Relaxed structures: P21/m Bi2In4S9(001) on Fd-3m Ge(110)

1 cell of Bi2In4S9(001) on 2 of Ge(110), with [010] along [1-10]; the film is strained by +1.9% and +1.7% in the plane and −1.2% along its normal. The learned potential PET-MAD placed the film on the substrate, for up to three pairs of terminations. DFT then relaxed up to 6 Å on each side of the interface, with the rest of the substrate held and the rest of the film rigid, and the same atoms of each slab alone.

The interface (8 Bi, 44 Ge, 4 H, 16 In and 36 S atoms), relaxed in r2SCAN+rVV10:
108
Lattice="4.0008 0 0 0 11.316 0 0 0 67.2" pbc="T T F"
H 0.011 1.942 6.844
H 2.002 5.136 6.84
H 0.011 7.6 6.844
H 2.002 10.794 6.84
Ge 0.004 2.852 8.086
Ge 2.004 4.229 8.086
Ge 0.004 8.509 8.086
Ge 2.004 9.887 8.086
Ge 2.004 0.001 10.058
Ge 0.004 1.418 10.057
Ge 2.004 5.659 10.058
Ge 0.004 7.076 10.057
Ge 0.002 2.829 12.06
Ge 2.003 4.246 12.059
Ge 0.002 8.487 12.06
Ge 2.003 9.904 12.059
Ge 2 0 14.06
Ge 0 1.414 14.06
Ge 2 5.658 14.06
Ge 0 7.073 14.06
Ge 0 2.829 16.061
Ge 2 4.244 16.061
Ge 0 8.487 16.061
Ge 2 9.902 16.061
Ge 2 0 18.061
Ge 0 1.414 18.061
Ge 2 5.658 18.061
Ge 0 7.073 18.061
Ge 0 2.829 20.062
Ge 2 4.244 20.062
Ge 0 8.487 20.062
Ge 2 9.902 20.062
Ge 2 0 22.062
Ge 0 1.414 22.062
Ge 2 5.658 22.062
Ge 0 7.073 22.062
Ge 3.998 2.838 24.035
Ge 3.999 8.503 24.048
Ge 1.998 4.233 24.057
Ge 1.998 9.931 24.108
Ge 3.997 6.987 25.961
Ge 1.997 0.093 26.106
Ge 3.997 1.489 26.054
Ge 1.997 5.605 26.085
Ge 3.994 8.561 27.776
Ge 3.997 2.905 28.049
Ge 1.993 9.925 28.049
Ge 1.997 4.291 28.165
S 3.997 1.336 29.623
S 3.994 7.637 29.852
Bi 1.994 5.71 30.617
In 1.986 9.676 30.717
In 3.989 2.037 31.985
S 3.986 10.666 31.984
S 3.993 4.572 32.07
S 1.985 7.855 32.906
S 1.989 2.045 33.529
In 3.985 8.94 33.873
Bi 1.986 4.985 35.423
S 3.986 6.829 35.739
S 3.986 10.517 35.748
In 1.988 0.829 35.784
S 3.991 2.916 36.081
S 1.986 5.016 37.997
S 1.987 1.093 38.33
In 3.983 7.09 38.286
S 1.984 8.72 38.322
Bi 3.99 2.935 38.651
In 1.986 9.998 40.407
S 3.988 5.943 40.519
S 3.987 11.266 41.158
S 1.987 3.326 42.019
In 1.988 5.981 42.095
S 1.987 8.531 42.52
In 3.987 10.024 43.514
Bi 3.987 3 43.791
S 3.986 5.615 43.987
S 1.988 0.264 44.279
S 3.987 8.889 45.792
S 1.988 3.537 46.087
Bi 1.986 6.158 46.294
In 1.987 10.448 46.555
S 3.988 0.622 47.557
In 3.99 3.169 47.979
S 3.988 5.824 48.064
S 1.987 9.204 48.91
S 1.989 3.221 49.557
In 3.988 10.462 49.672
Bi 1.986 6.222 51.422
S 3.986 0.437 51.747
S 3.986 8.065 51.738
In 1.988 2.065 51.783
S 3.991 4.153 52.08
S 1.986 6.252 53.996
S 1.987 2.329 54.329
In 3.983 8.327 54.285
S 1.984 9.957 54.321
Bi 3.99 4.172 54.65
In 1.987 10.779 56.627
S 3.983 7.761 56.716
S 3.989 0.946 57.024
S 1.985 4.59 57.441
In 1.981 7.203 58.273
S 1.985 9.785 58.986
Bi 3.979 3.98 59.075
In 3.993 0.29 59.493
S 3.977 6.437 59.882
S 1.996 1.623 60.385

The strained slab of P21/m Bi2In4S9(001) alone (8 Bi, 16 In and 36 S atoms), relaxed in r2SCAN+rVV10:
60
Lattice="4.0008 0 0 0 11.316 0 0 0 44.8" pbc="T T F"
S 3.966 7.523 7.082
S 1.981 2.76 7.545
In 1.968 8.891 7.941
Bi 1.98 5.218 8.371
S 3.974 10.706 8.428
In 3.98 1.981 9.154
S 3.977 4.591 10.008
S 1.971 8.226 10.409
S 1.979 1.376 10.699
In 3.971 9.718 10.802
Bi 1.976 5.003 12.785
In 1.977 0.846 13.146
S 3.975 6.846 13.101
S 3.976 10.534 13.111
S 3.981 2.934 13.444
S 1.975 5.034 15.359
In 3.973 7.108 15.649
S 1.977 1.11 15.692
S 1.974 8.738 15.684
Bi 3.979 2.953 16.013
In 1.976 10.016 17.769
S 3.978 5.961 17.881
S 3.977 11.284 18.52
S 1.977 3.344 19.381
In 1.977 5.999 19.457
S 1.977 8.549 19.882
In 3.977 10.042 20.876
Bi 3.977 3.017 21.154
S 3.975 5.633 21.35
S 1.978 0.282 21.642
S 3.977 8.907 23.154
S 1.978 3.555 23.449
Bi 1.976 6.175 23.657
In 1.977 10.465 23.918
S 3.978 0.64 24.92
In 3.979 3.187 25.341
S 3.977 5.841 25.426
S 1.977 9.222 26.273
S 1.979 3.238 26.92
In 3.977 10.48 27.034
Bi 1.976 6.24 28.784
S 3.976 0.455 29.11
In 1.977 2.083 29.145
S 3.975 8.083 29.1
S 3.981 4.17 29.442
S 1.975 6.27 31.358
In 3.973 8.344 31.648
S 1.977 2.347 31.691
S 1.974 9.975 31.683
Bi 3.979 4.189 32.012
In 1.976 10.797 33.989
S 3.973 7.779 34.078
S 3.978 0.964 34.386
S 1.975 4.607 34.803
In 1.971 7.221 35.635
S 1.974 9.803 36.348
Bi 3.969 3.997 36.437
In 3.982 0.307 36.856
S 3.966 6.455 37.244
S 1.986 1.641 37.747

The interface (8 Bi, 44 Ge, 4 H, 16 In and 36 S atoms), relaxed in r2SCAN+rVV10:
108
Lattice="4.0008 0 0 0 11.316 0 0 0 67.2" pbc="T T F"
H 0.011 1.942 6.539
H 2.002 5.136 6.535
H 0.011 7.6 6.539
H 2.002 10.794 6.535
Ge 0.004 2.852 7.781
Ge 2.004 4.229 7.781
Ge 0.004 8.509 7.781
Ge 2.004 9.887 7.781
Ge 2.004 0.001 9.753
Ge 0.004 1.418 9.752
Ge 2.004 5.659 9.753
Ge 0.004 7.076 9.752
Ge 0.002 2.829 11.755
Ge 2.003 4.246 11.754
Ge 0.002 8.487 11.755
Ge 2.003 9.904 11.754
Ge 2 0 13.755
Ge 0 1.414 13.755
Ge 2 5.658 13.755
Ge 0 7.073 13.755
Ge 0 2.829 15.756
Ge 2 4.244 15.756
Ge 0 8.487 15.756
Ge 2 9.902 15.756
Ge 2 0 17.756
Ge 0 1.414 17.756
Ge 2 5.658 17.756
Ge 0 7.073 17.756
Ge 0 2.829 19.757
Ge 2 4.244 19.757
Ge 0 8.487 19.757
Ge 2 9.902 19.757
Ge 2 0 21.757
Ge 0 1.414 21.757
Ge 2 5.658 21.757
Ge 0 7.073 21.757
Ge 0 2.841 23.745
Ge 0 8.469 23.747
Ge 2 9.862 23.738
Ge 2 4.274 23.802
Ge 0 1.312 25.65
Ge 2 11.241 25.748
Ge 2 5.751 25.807
Ge 0 7.177 25.82
Ge 0 2.718 27.589
Ge 2 4.076 27.615
Ge 2 9.888 27.823
Ge 0 8.439 27.94
S 2 11.179 29.77
In 4 1.475 29.872
S 2 4.446 29.855
Bi 0 6.425 30.149
S 2 8.102 30.882
S 4 2.095 32.315
S 4 5.614 32.866
Bi 2 3.817 33.244
S 3.998 9.886 33.199
In 1.998 8.297 33.284
In 3.998 11.118 35.261
S 2 7.063 35.373
S 1.999 1.07 36.012
S 3.999 4.446 36.873
In 4 7.101 36.949
S 4 9.65 37.374
In 1.999 11.144 38.368
Bi 1.999 4.119 38.646
S 1.997 6.735 38.842
S 4 1.384 39.134
S 1.999 10.009 40.647
S 0 4.657 40.941
Bi 3.999 7.277 41.149
In 3.999 0.251 41.41
S 2 1.742 42.412
In 2.001 4.289 42.833
S 1.999 6.943 42.919
S 4 10.324 43.765
S 0.001 4.34 44.412
In 1.999 0.266 44.526
Bi 3.999 7.342 46.276
S 1.998 1.557 46.602
In 4 3.185 46.638
S 1.997 9.185 46.592
S 2.003 5.272 46.935
S 3.998 7.372 48.85
In 1.995 9.446 49.14
S 4 3.449 49.183
S 3.997 11.077 49.175
Bi 2.001 5.291 49.504
In 3.998 1.038 51.26
S 2 8.299 51.372
S 1.999 2.307 52.011
S 3.999 5.682 52.872
In 4 8.338 52.948
S 4 10.887 53.373
In 1.999 1.065 54.367
Bi 1.999 5.356 54.645
S 1.997 7.971 54.841
S 4 2.62 55.133
S 2.154 11.301 56.803
S 3.939 5.916 56.854
Bi 3.776 8.447 57.154
In 0.18 1.528 57.432
S 1.967 3.341 57.872
S 1.79 8.072 58.957
In 1.273 5.561 59.053
S 0.487 1.144 60.223
In 2.548 2.645 60.191
S 3.252 5.016 60.685

The strained slab of P21/m Bi2In4S9(001) alone (8 Bi, 16 In and 36 S atoms), relaxed in r2SCAN+rVV10:
60
Lattice="4.0008 0 0 0 11.316 0 0 0 44.8" pbc="T T F"
S 2.572 0.205 7.033
Bi 0.059 5.846 7.472
S 1.946 7.697 7.69
In 0.574 1.256 7.915
S 1.843 3.691 7.883
S 3.942 5.821 9.981
In 2.039 8.051 10.187
S 0.036 9.654 10.219
S 3.995 1.89 10.306
Bi 1.959 3.757 10.481
In 0.001 10.976 12.297
S 2.003 6.921 12.41
S 2.003 0.928 13.049
S 0.002 4.304 13.909
In 0.003 6.959 13.985
S 0.003 9.509 14.41
In 2.002 11.002 15.404
Bi 2.003 3.978 15.682
S 2.001 6.593 15.878
S 0.003 1.242 16.17
S 2.002 9.867 17.683
S 0.004 4.515 17.977
Bi 0.002 7.136 18.185
In 0.002 0.11 18.446
S 2.004 1.6 19.448
In 2.005 4.147 19.869
S 2.003 6.802 19.955
S 0.003 10.182 20.801
S 0.005 4.199 21.448
In 2.003 0.124 21.562
Bi 0.002 7.2 23.312
S 2.002 1.415 23.638
S 2.001 9.043 23.628
In 0.003 3.043 23.674
S 2.006 5.131 23.971
S 0.001 7.23 25.887
S 0.003 3.307 26.219
In 1.999 9.305 26.176
S 0 10.935 26.212
Bi 2.005 5.15 26.541
In 0.001 0.897 28.296
S 2.003 8.158 28.409
S 2.003 2.165 29.047
S 0.002 5.54 29.908
In 0.003 8.196 29.984
S 0.003 10.745 30.409
In 2.002 0.923 31.403
Bi 2.003 5.214 31.681
S 2.001 7.83 31.877
S 0.003 2.479 32.169
S 2.157 11.159 33.839
S 3.943 5.775 33.89
Bi 3.78 8.306 34.19
In 0.184 1.386 34.468
S 1.971 3.199 34.908
S 1.793 7.931 35.993
In 1.277 5.419 36.089
In 2.552 2.504 37.227
S 0.491 1.002 37.259
S 3.256 4.874 37.721

The interface (8 Bi, 44 Ge, 4 H, 16 In and 36 S atoms), relaxed in r2SCAN+rVV10:
108
Lattice="4.0008 0 0 0 11.316 0 0 0 76.8" pbc="T T F"
H 0.011 1.942 8.837
H 2.002 5.136 8.833
H 0.011 7.6 8.837
H 2.002 10.794 8.833
Ge 0.004 2.852 10.079
Ge 2.004 4.229 10.079
Ge 0.004 8.509 10.079
Ge 2.004 9.887 10.079
Ge 0.004 1.418 12.05
Ge 0.004 7.076 12.05
Ge 2.004 0.001 12.05
Ge 2.004 5.659 12.05
Ge 0.002 2.829 14.053
Ge 2.003 4.246 14.052
Ge 0.002 8.487 14.053
Ge 2.003 9.904 14.052
Ge 2 0 16.053
Ge 0 1.414 16.053
Ge 2 5.658 16.053
Ge 0 7.073 16.053
Ge 0 2.829 18.053
Ge 2 4.244 18.053
Ge 0 8.487 18.053
Ge 2 9.902 18.053
Ge 2 0 20.054
Ge 0 1.414 20.054
Ge 2 5.658 20.054
Ge 0 7.073 20.054
Ge 0 2.829 22.054
Ge 2 4.244 22.054
Ge 0 8.487 22.054
Ge 2 9.902 22.054
Ge 2 0 24.055
Ge 0 1.414 24.055
Ge 2 5.658 24.055
Ge 0 7.073 24.055
Ge 1.995 4.216 26.024
Ge 3.995 2.798 26.077
Ge 3.997 8.488 26.076
Ge 1.996 9.923 26.086
Ge 1.993 5.647 28.029
Ge 3.99 1.377 28.079
Ge 3.993 7.079 28.104
Ge 1.989 11.245 28.182
Ge 1.994 3.729 29.573
Ge 3.981 8.794 29.898
Ge 3.994 2.482 30.422
Ge 1.982 10.195 30.456
Bi 1.953 5.742 31.732
S 3.955 7.468 31.977
S 1.951 4.876 34.094
In 3.911 6.366 35.222
S 1.896 8.064 35.211
S 3.899 5.072 37.304
In 1.887 9.109 37.409
S 3.888 10.45 38.002
S 1.89 2.518 38.92
In 1.895 5.109 38.931
S 1.889 7.653 39.447
In 3.889 9.243 40.391
Bi 3.889 2.219 40.668
S 3.887 4.834 40.864
S 1.89 10.799 41.156
S 3.889 8.108 42.669
S 1.89 2.756 42.963
Bi 1.888 5.377 43.171
In 1.889 9.667 43.432
S 3.89 11.157 44.434
In 3.891 2.388 44.856
S 3.889 5.043 44.941
S 1.889 8.423 45.787
S 1.891 2.44 46.434
In 3.89 9.681 46.549
Bi 1.888 5.441 48.299
S 3.888 7.284 48.614
S 3.888 10.972 48.624
In 1.889 1.284 48.66
S 3.893 3.372 48.957
S 1.888 5.471 50.873
S 1.889 1.548 51.206
In 3.885 7.545 51.162
S 1.886 9.176 51.198
Bi 3.891 3.391 51.527
In 1.888 10.454 53.282
S 3.89 6.399 53.395
S 3.889 0.406 54.034
S 1.889 3.781 54.895
In 1.889 6.437 54.971
S 1.889 8.986 55.395
In 3.889 10.48 56.39
Bi 3.889 3.455 56.667
S 3.887 6.071 56.863
S 1.89 0.72 57.155
S 3.889 9.345 58.668
S 1.89 3.993 58.962
Bi 1.888 6.613 59.17
In 1.889 10.903 59.431
S 3.89 1.078 60.433
In 3.891 3.657 60.909
S 3.888 6.265 60.914
S 1.891 9.621 61.83
S 1.89 3.632 62.5
In 3.891 10.94 62.462
S 3.881 0.72 64.624
In 1.88 2.406 64.668
S 3.888 4.098 65.512
S 1.888 1.703 67.466
Bi 3.887 3.324 67.861

The strained slab of P21/m Bi2In4S9(001) alone (8 Bi, 16 In and 36 S atoms), relaxed in r2SCAN+rVV10:
60
Lattice="4.0008 0 0 0 11.316 0 0 0 50.4" pbc="T T F"
Bi 1.853 5.381 7.253
S 3.854 7.019 7.614
S 1.853 4.624 9.592
In 3.856 6.317 10.463
S 1.856 7.995 10.491
S 3.857 5.113 12.616
In 1.859 9.022 12.702
S 3.86 10.381 13.263
S 1.86 2.494 14.208
In 1.857 5.084 14.227
S 1.86 7.623 14.767
In 3.861 9.22 15.682
Bi 3.861 2.195 15.959
S 3.859 4.811 16.155
S 1.862 10.776 16.447
S 3.861 8.085 17.96
S 1.862 2.733 18.255
Bi 1.861 5.353 18.463
In 1.861 9.643 18.723
S 3.862 11.134 19.725
In 3.864 2.365 20.147
S 3.862 5.019 20.232
S 1.861 8.4 21.078
S 1.863 2.416 21.726
In 3.862 9.658 21.84
Bi 1.86 5.418 23.59
S 3.86 7.261 23.906
S 3.86 10.949 23.916
In 1.861 1.261 23.951
S 3.865 3.348 24.248
S 1.86 5.448 26.164
S 1.861 1.525 26.497
In 3.857 7.522 26.453
S 1.858 9.152 26.489
Bi 3.863 3.367 26.818
In 1.86 10.43 28.574
S 3.862 6.375 28.686
S 3.861 0.383 29.325
S 1.861 3.758 30.186
In 1.861 6.413 30.262
S 1.861 8.963 30.687
In 3.861 10.457 31.681
Bi 3.861 3.432 31.958
S 3.859 6.047 32.154
S 1.862 0.696 32.446
S 3.861 9.321 33.959
S 1.862 3.969 34.254
Bi 1.861 6.59 34.462
In 1.861 10.88 34.722
S 3.862 1.054 35.724
In 3.863 3.634 36.201
S 3.86 6.242 36.205
S 1.863 9.598 37.122
S 1.862 3.608 37.791
In 3.864 10.916 37.753
S 3.853 0.696 39.915
In 1.852 2.383 39.959
S 3.861 4.075 40.803
S 1.86 1.679 42.757
Bi 3.859 3.301 43.152
